Relaxed structures from a DFT study of Pb on Si's site at the 90° Shockley partial in Si (Fd-3m)

They can include metastable forms and reference structures, such as a clean host or a free molecule. Learned potentials proposed many of the starting structures, and made any amorphous part.

The defect in the dipole's cell (PbSi575), relaxed in r2SCAN:
576
Lattice="18.8602 -18.9094 0.0129 21.0645 18.9094 -0.0214 0 0 15.3992" pbc="T T T"
Si 19.647 -16.148 0.019
Si 21.833 -15.346 0.019
Si 15.079 -12.991 0.014
Si 21.74 -12.989 0.014
Si 17.299 -12.197 0.017
Si 23.924 -12.16 0.013
Si 10.548 -9.867 0.015
Si 17.267 -9.832 0.013
Si 23.899 -9.819 0.009
Si 19.492 -9.049 0.012
Si 19.522 -6.688 0.012
Si 26.126 -6.701 0.002
Si 8.258 -5.883 0.009
Si 15.071 -5.895 0.005
Si 21.749 -5.9 0.009
Si 28.339 -5.938 0.024
Si 28.383 -3.595 0.033
Si 15.168 -3.529 0.005
Si 21.854 -3.541 0.01
Si 3.68 -2.754 0.02
Si 17.442 -2.756 0.005
Si 24.088 -2.751 0.002
Si 17.737 -0.407 0.014
Si 1.085 0.398 0.031
Si 19.975 0.398 -0.005
Si 20.251 2.747 0.006
Si 26.954 2.702 -0.002
Si 34.066 2.704 0.029
Si 7.34 2.791 0.002
Si 13.741 2.893 0.017
Si 22.497 3.546 0.007
Si 15.949 3.603 0.007
Si 36.262 3.551 0.02
Si 16.013 5.937 0.01
Si 22.61 5.904 0.005
Si 29.335 5.871 0.047
Si 31.607 6.639 -0.002
Si 18.223 6.708 0.004
Si 24.853 6.684 0.009
Si 11.643 9.059 -0.008
Si 18.248 9.053 0.007
Si 24.888 9.05 0.004
Si 13.85 9.818 0.027
Si 20.454 9.849 -0.001
Si 27.123 9.835 0.015
Si 20.422 12.204 -0.002
Si 27.1 12.209 0.001
Si 16.027 12.923 -0.005
Si 22.63 12.997 -0.005
Si 22.538 15.355 -0.006
Si 18.112 16.129 -0.007
Si 3.35 -0.396 0.081
Si 7.63 0.428 0.071
Si 13.83 12.15 0.061
Si 30.604 -2.899 0.178
Si 29.194 3.506 0.205
Si 13.347 0.611 0.263
Si 31.146 -0.672 0.705
Si 11.134 0.615 1.254
Si 33.354 -0.627 1.674
Si 11.719 -3.424 1.806
Si 10.576 2.866 1.759
Si 18.429 -12.985 1.94
Si 25.025 -12.958 1.923
Si 13.899 -12.254 1.936
Si 20.635 -12.194 1.938
Si 13.894 -9.861 1.929
Si 20.6 -9.839 1.934
Si 27.187 -9.82 1.908
Si 16.134 -9.061 1.939
Si 29.405 -9.099 1.928
Si 9.429 -9.039 1.942
Si 22.808 -9.04 1.935
Si 29.402 -6.78 1.936
Si 16.167 -6.685 1.941
Si 22.836 -6.69 1.933
Si 9.435 -6.635 1.93
Si 18.414 -5.907 1.938
Si 25.051 -5.909 1.927
Si 11.687 -5.822 1.869
Si 25.141 -3.557 1.929
Si 4.833 -3.531 1.949
Si 18.518 -3.543 1.941
Si 33.758 -2.917 1.933
Si 20.769 -2.752 1.931
Si 14.057 -2.701 1.909
Si 21.042 -0.4 1.915
Si 27.609 -0.43 1.886
Si 23.312 0.391 1.867
Si 37.719 0.402 1.919
Si 23.586 2.743 1.933
Si 4.079 2.763 1.934
Si 16.961 2.753 1.937
Si 32.729 3.387 1.919
Si 19.185 3.545 1.934
Si 25.864 3.498 1.939
Si 6.229 3.609 1.905
Si 12.709 3.728 1.921
Si 32.722 5.801 1.919
Si 19.292 5.9 1.93
Si 25.976 5.876 1.925
Si 12.733 6.035 1.932
Si 14.948 6.735 1.936
Si 21.515 6.699 1.929
Si 8.342 6.767 1.863
Si 14.954 9.061 1.948
Si 21.553 9.058 1.928
Si 28.256 9.054 1.949
Si 17.154 9.84 1.933
Si 23.777 9.85 1.926
Si 17.121 12.181 1.934
Si 23.754 12.214 1.924
Si 19.31 12.986 1.924
Si 25.977 13.013 1.926
Si 19.216 15.336 1.918
Si 21.4 16.143 1.918
Si 21.088 18.502 1.929
Si 16.35 -16.145 1.953
Si 18.544 -15.341 1.951
Si 31.601 -6.036 2.031
Si 27.359 -2.788 1.959
Si 7.058 -2.705 1.956
Si 14.528 -0.374 2.01
Si 4.481 0.416 2.001
Si 16.745 0.399 1.962
Si 28.232 6.665 1.977
Si 31.588 -3.718 2.105
Si 6.793 -0.338 2.107
Si 30.37 2.65 2.061
Si 29.806 0.336 2.321
Si 11.232 -0.342 3.462
Si 34.258 0.332 3.683
Si 9.469 3.683 3.695
Si 26.091 -9.068 3.84
Si 12.775 -9.032 3.845
Si 12.792 -6.632 3.824
Si 24.076 -2.759 3.849
Si 10.659 -2.648 3.753
Si 24.292 -0.404 3.825
Si 36.571 -0.419 3.787
Si 1.108 0.407 3.849
Si 26.51 0.37 3.778
Si 33.984 2.7 3.819
Si 13.68 2.78 3.827
Si 36.212 3.53 3.833
Si 22.619 5.907 3.85
Si 9.45 6.008 3.765
Si 24.866 6.69 3.847
Si 24.905 9.067 3.847
Si 20.413 12.195 3.85
Si 22.619 12.988 3.846
Si 22.52 15.344 3.842
Si 18.111 16.143 3.841
Si 19.659 -16.144 3.874
Si 21.841 -15.339 3.873
Si 15.066 -13.012 3.856
Si 21.738 -12.989 3.863
Si 17.289 -12.213 3.861
Si 23.929 -12.192 3.858
Si 10.546 -9.871 3.862
Si 17.263 -9.848 3.858
Si 23.892 -9.849 3.856
Si 19.488 -9.06 3.858
Si 19.522 -6.7 3.857
Si 26.095 -6.741 3.851
Si 28.31 -6.041 3.856
Si 15.054 -5.87 3.864
Si 21.746 -5.904 3.856
Si 8.322 -5.801 3.864
Si 28.333 -3.734 3.865
Si 34.824 -3.621 3.886
Si 15.127 -3.494 3.87
Si 21.849 -3.549 3.853
Si 8.311 -3.386 3.854
Si 3.655 -2.762 3.864
Si 17.42 -2.744 3.867
Si 3.338 -0.402 3.871
Si 17.72 -0.395 3.923
Si 13.429 0.424 3.901
Si 19.99 0.395 3.874
Si 20.254 2.747 3.86
Si 26.974 2.699 3.877
Si 7.297 2.893 3.856
Si 22.498 3.543 3.854
Si 15.894 3.551 3.856
Si 29.351 5.825 3.915
Si 15.989 5.902 3.86
Si 31.605 6.633 3.852
Si 18.203 6.685 3.853
Si 11.642 6.771 3.853
Si 18.236 9.034 3.853
Si 11.639 9.09 3.861
Si 13.859 9.805 3.884
Si 20.442 9.839 3.852
Si 27.141 9.878 3.862
Si 13.847 12.124 3.92
Si 27.142 12.266 3.85
Si 16.023 12.947 3.867
Si 30.469 -2.876 4.027
Si 29.317 3.421 3.998
Si 7.705 0.604 4.123
Si 29.908 -0.622 4.53
Si 9.907 0.607 5.124
Si 27.693 -0.615 5.523
Si 10.444 2.851 5.628
Si 11.709 -3.435 5.739
Si 33.416 -0.433 5.718
Si 37.7 0.395 5.706
Si 8.358 6.749 5.715
Si 21.106 18.512 5.744
Si 16.3 -16.155 5.785
Si 18.51 -15.355 5.791
Si 18.415 -12.997 5.789
Si 25.025 -12.942 5.796
Si 13.94 -12.208 5.781
Si 20.624 -12.206 5.788
Si 20.588 -9.851 5.786
Si 13.914 -9.832 5.769
Si 27.195 -9.827 5.761
Si 22.796 -9.059 5.78
Si 29.401 -9.066 5.796
Si 9.427 -9.046 5.788
Si 16.15 -9.048 5.781
Si 16.18 -6.681 5.778
Si 22.818 -6.713 5.782
Si 29.399 -6.744 5.804
Si 9.433 -6.645 5.785
Si 31.604 -6.005 5.847
Si 18.425 -5.906 5.781
Si 25.028 -5.943 5.776
Si 11.68 -5.832 5.763
Si 25.09 -3.608 5.779
Si 4.817 -3.542 5.78
Si 18.532 -3.548 5.78
Si 27.3 -2.898 5.77
Si 20.782 -2.752 5.78
Si 33.706 -2.797 5.786
Si 7.029 -2.706 5.771
Si 14.016 -2.697 5.818
Si 21.061 -0.402 5.791
Si 4.322 0.41 5.822
Si 16.584 0.404 5.846
Si 23.3 0.403 5.773
Si 16.94 2.746 5.785
Si 4.089 2.775 5.783
Si 23.587 2.754 5.78
Si 19.17 3.538 5.777
Si 25.862 3.528 5.779
Si 32.858 3.505 5.781
Si 6.243 3.632 5.801
Si 12.656 3.582 5.755
Si 12.701 5.926 5.764
Si 19.288 5.896 5.777
Si 25.967 5.896 5.778
Si 32.783 5.879 5.772
Si 14.914 6.689 5.787
Si 21.513 6.692 5.773
Si 28.224 6.67 5.807
Si 14.939 9.026 5.804
Si 21.551 9.052 5.774
Si 28.254 9.057 5.785
Si 17.145 9.811 5.779
Si 23.774 9.841 5.771
Si 17.124 12.153 5.777
Si 23.748 12.205 5.768
Si 19.306 12.987 5.773
Si 25.966 13.007 5.77
Si 19.217 15.344 5.768
Si 21.404 16.148 5.768
Si 31.581 -3.682 5.9
Si 6.529 -0.372 5.883
Si 14.262 -0.336 5.947
Si 30.633 2.677 5.883
Si 31.23 0.368 6.176
Si 9.814 -0.373 7.309
Si 26.776 0.33 7.54
Si 10.409 -2.68 7.596
Si 24.452 -0.41 7.64
Si 34.519 0.37 7.605
Si 9.465 3.676 7.588
Si 9.441 5.998 7.642
Si 19.653 -16.147 7.712
Si 21.838 -15.345 7.715
Si 15.073 -12.996 7.712
Si 21.742 -12.988 7.712
Si 17.295 -12.201 7.715
Si 23.926 -12.159 7.712
Si 10.548 -9.864 7.714
Si 17.263 -9.835 7.711
Si 23.901 -9.818 7.708
Si 12.784 -9.052 7.696
Si 19.489 -9.051 7.711
Si 26.108 -9.037 7.686
Si 12.814 -6.667 7.674
Si 19.52 -6.691 7.711
Si 26.129 -6.698 7.701
Si 8.259 -5.88 7.708
Si 15.07 -5.897 7.705
Si 21.748 -5.901 7.708
Si 28.342 -5.933 7.724
Si 28.387 -3.587 7.732
Si 34.809 -3.636 7.687
Si 8.186 -3.508 7.698
Si 15.167 -3.531 7.704
Si 21.853 -3.542 7.709
Si 3.68 -2.752 7.721
Si 17.441 -2.758 7.705
Si 24.088 -2.753 7.701
Si 17.735 -0.409 7.713
Si 36.729 -0.411 7.664
Si 1.087 0.399 7.729
Si 19.972 0.396 7.694
Si 20.241 2.747 7.701
Si 27.013 2.693 7.662
Si 34.015 2.706 7.713
Si 7.342 2.791 7.702
Si 13.739 2.892 7.718
Si 29.327 3.43 7.72
Si 22.484 3.547 7.695
Si 36.228 3.549 7.703
Si 15.947 3.602 7.709
Si 29.357 5.833 7.716
Si 16.012 5.936 7.712
Si 22.607 5.905 7.7
Si 31.607 6.643 7.695
Si 11.645 6.739 7.684
Si 18.222 6.707 7.704
Si 24.851 6.687 7.7
Si 11.643 9.06 7.692
Si 18.248 9.052 7.705
Si 24.887 9.053 7.699
Si 13.85 9.819 7.726
Si 20.454 9.85 7.699
Si 27.119 9.847 7.704
Si 20.422 12.205 7.697
Si 27.098 12.218 7.696
Si 16.022 12.937 7.69
Si 22.63 12.998 7.695
Si 22.538 15.356 7.693
Si 18.105 16.134 7.691
Si 3.351 -0.394 7.781
Si 7.631 0.429 7.772
Si 13.829 12.151 7.758
Si 30.601 -2.856 7.859
Si 13.346 0.61 7.963
Si 31.14 -0.611 8.365
Si 11.134 0.616 8.955
Si 33.345 -0.61 9.366
Si 11.72 -3.423 9.505
Si 10.577 2.866 9.461
Si 16.353 -16.144 9.626
Si 18.546 -15.34 9.635
Si 18.429 -12.984 9.636
Si 25.025 -12.958 9.623
Si 13.9 -12.252 9.636
Si 20.635 -12.194 9.635
Si 13.894 -9.86 9.628
Si 20.6 -9.838 9.632
Si 27.187 -9.82 9.608
Si 16.134 -9.06 9.638
Si 29.405 -9.098 9.627
Si 9.43 -9.037 9.639
Si 22.808 -9.04 9.634
Si 29.4 -6.779 9.635
Si 16.168 -6.685 9.641
Si 22.836 -6.69 9.632
Si 9.435 -6.634 9.629
Si 18.415 -5.906 9.637
Si 25.051 -5.909 9.627
Si 11.687 -5.821 9.568
Si 25.142 -3.557 9.628
Si 4.834 -3.531 9.649
Si 18.518 -3.543 9.64
Si 33.75 -2.902 9.632
Si 20.769 -2.752 9.63
Si 14.057 -2.701 9.608
Si 21.043 -0.4 9.612
Si 27.618 -0.431 9.585
Si 23.313 0.39 9.561
Si 37.718 0.403 9.613
Si 23.586 2.743 9.603
Si 4.079 2.763 9.633
Si 16.961 2.753 9.638
Si 32.732 3.391 9.632
Si 19.185 3.545 9.633
Si 25.863 3.502 9.585
Si 6.229 3.609 9.605
Si 12.709 3.728 9.623
Si 32.723 5.805 9.616
Si 19.293 5.899 9.629
Si 25.975 5.879 9.612
Si 12.733 6.035 9.632
Si 14.948 6.736 9.636
Si 21.515 6.699 9.626
Si 28.231 6.668 9.634
Si 8.342 6.768 9.562
Si 14.953 9.062 9.647
Si 21.553 9.058 9.626
Si 28.256 9.056 9.622
Si 17.154 9.841 9.628
Si 23.777 9.85 9.624
Si 17.121 12.182 9.625
Si 23.754 12.215 9.623
Si 19.31 12.987 9.623
Si 25.977 13.013 9.626
Si 19.215 15.338 9.614
Si 21.4 16.144 9.615
Si 21.087 18.502 9.625
Si 31.596 -6.022 9.72
Si 27.359 -2.788 9.66
Si 7.058 -2.704 9.656
Si 14.528 -0.374 9.71
Si 4.481 0.416 9.701
Si 16.745 0.399 9.661
Si 30.37 2.648 9.691
Si 31.578 -3.701 9.785
Si 6.793 -0.338 9.807
Si 29.815 0.338 10.03
Si 11.233 -0.343 11.162
Si 34.265 0.33 11.381
Si 9.467 3.683 11.395
Si 26.087 -9.073 11.54
Si 12.777 -9.028 11.545
Si 12.793 -6.629 11.523
Si 24.077 -2.758 11.549
Si 10.659 -2.649 11.453
Si 24.293 -0.403 11.522
Si 36.575 -0.42 11.483
Si 1.105 0.406 11.546
Si 26.51 0.37 11.47
Si 26.91 2.712 11.538
Si 34.046 2.706 11.497
Si 13.682 2.781 11.528
Si 22.511 3.542 11.542
Si 29.181 3.506 11.5
Si 36.254 3.537 11.514
Si 22.621 5.906 11.546
Si 9.449 6.008 11.464
Si 31.606 6.633 11.548
Si 24.867 6.689 11.539
Si 24.906 9.065 11.543
Si 20.414 12.194 11.548
Si 27.144 12.257 11.546
Si 22.62 12.987 11.546
Si 22.52 15.343 11.541
Si 18.115 16.142 11.537
Si 19.654 -16.145 11.567
Si 21.837 -15.34 11.57
Si 15.073 -13.005 11.555
Si 21.736 -12.991 11.562
Si 17.295 -12.208 11.559
Si 23.927 -12.194 11.557
Si 10.547 -9.87 11.561
Si 23.889 -9.852 11.556
Si 17.268 -9.843 11.558
Si 19.492 -9.057 11.557
Si 19.524 -6.697 11.556
Si 26.089 -6.748 11.551
Si 28.303 -6.051 11.556
Si 15.055 -5.868 11.563
Si 21.748 -5.903 11.556
Si 8.322 -5.803 11.563
Si 28.323 -3.747 11.565
Si 34.831 -3.632 11.572
Si 15.128 -3.492 11.569
Si 21.85 -3.548 11.552
Si 8.31 -3.388 11.554
Si 3.655 -2.764 11.564
Si 17.422 -2.743 11.566
Si 3.337 -0.404 11.57
Si 17.722 -0.394 11.622
Si 13.429 0.424 11.601
Si 19.993 0.396 11.572
Si 20.263 2.748 11.554
Si 7.295 2.893 11.557
Si 15.897 3.551 11.558
Si 15.99 5.903 11.56
Si 29.327 5.872 11.58
Si 18.205 6.685 11.553
Si 11.641 6.771 11.553
Si 18.237 9.035 11.55
Si 11.638 9.091 11.56
Si 13.856 9.812 11.58
Si 20.444 9.838 11.552
Si 27.146 9.866 11.552
Si 13.843 12.133 11.612
Si 16.025 12.94 11.559
Si 30.46 -2.903 11.715
Si 7.704 0.603 11.823
Si 29.915 -0.659 12.226
Si 9.907 0.607 12.824
Si 27.699 -0.605 13.222
Si 10.444 2.851 13.328
Si 11.71 -3.435 13.438
Si 33.471 -0.486 13.416
Si 37.7 0.393 13.407
Si 8.357 6.748 13.415
Si 21.106 18.51 13.443
Si 16.311 -16.156 13.485
Si 18.516 -15.355 13.492
Si 18.416 -12.996 13.489
Si 25.023 -12.944 13.496
Si 13.963 -12.174 13.481
Si 20.624 -12.206 13.488
Si 13.93 -9.807 13.469
Si 20.589 -9.85 13.486
Si 27.194 -9.829 13.46
Si 22.797 -9.058 13.48
Si 29.4 -9.068 13.496
Si 9.427 -9.048 13.488
Si 16.163 -9.033 13.481
Si 16.188 -6.67 13.478
Si 22.818 -6.711 13.482
Si 29.399 -6.746 13.504
Si 9.433 -6.646 13.485
Si 31.605 -6.006 13.546
Si 18.431 -5.899 13.481
Si 25.029 -5.941 13.477
Si 11.681 -5.832 13.462
Si 25.093 -3.605 13.479
Si 4.818 -3.548 13.48
Si 18.535 -3.542 13.479
Si 27.303 -2.891 13.469
Si 33.732 -2.837 13.484
Si 7.028 -2.708 13.47
Si 14.017 -2.696 13.518
Si 20.785 -2.748 13.479
Si 21.064 -0.4 13.49
Si 4.32 0.409 13.522
Si 16.587 0.405 13.545
Si 23.302 0.405 13.471
Si 16.949 2.747 13.484
Si 4.082 2.774 13.483
Si 23.586 2.756 13.479
Si 19.182 3.538 13.476
Si 25.854 3.538 13.478
Si 6.237 3.631 13.5
Si 12.656 3.582 13.455
Si 33.065 3.572 13.47
Si 12.701 5.927 13.463
Si 19.291 5.896 13.477
Si 25.959 5.902 13.478
Si 32.816 5.916 13.47
Si 14.914 6.692 13.485
Si 21.518 6.689 13.473
Si 28.215 6.67 13.507
Si 14.937 9.03 13.5
Si 21.553 9.049 13.473
Si 28.253 9.055 13.486
Si 17.145 9.81 13.477
Si 23.778 9.837 13.471
Si 17.124 12.15 13.473
Si 23.749 12.201 13.468
Si 19.307 12.985 13.472
Si 25.97 12.998 13.469
Si 19.219 15.342 13.466
Si 21.405 16.147 13.467
Si 31.587 -3.684 13.597
Si 6.527 -0.373 13.583
Si 14.264 -0.335 13.647
Pb 30.61 2.69 13.565
Si 31.288 0.173 13.9
Si 9.813 -0.374 15.008
Si 26.77 0.335 15.243
Si 10.408 -2.681 15.296
Si 24.448 -0.408 15.341
Si 34.527 0.359 15.31
Si 9.464 3.675 15.287
Si 9.441 5.998 15.341
Si 12.786 -9.05 15.396
Si 26.106 -9.04 15.386
Si 12.814 -6.665 15.375
Si 34.823 -3.656 15.393
Si 8.185 -3.509 15.398
Si 36.736 -0.415 15.369
Si 11.645 6.738 15.383
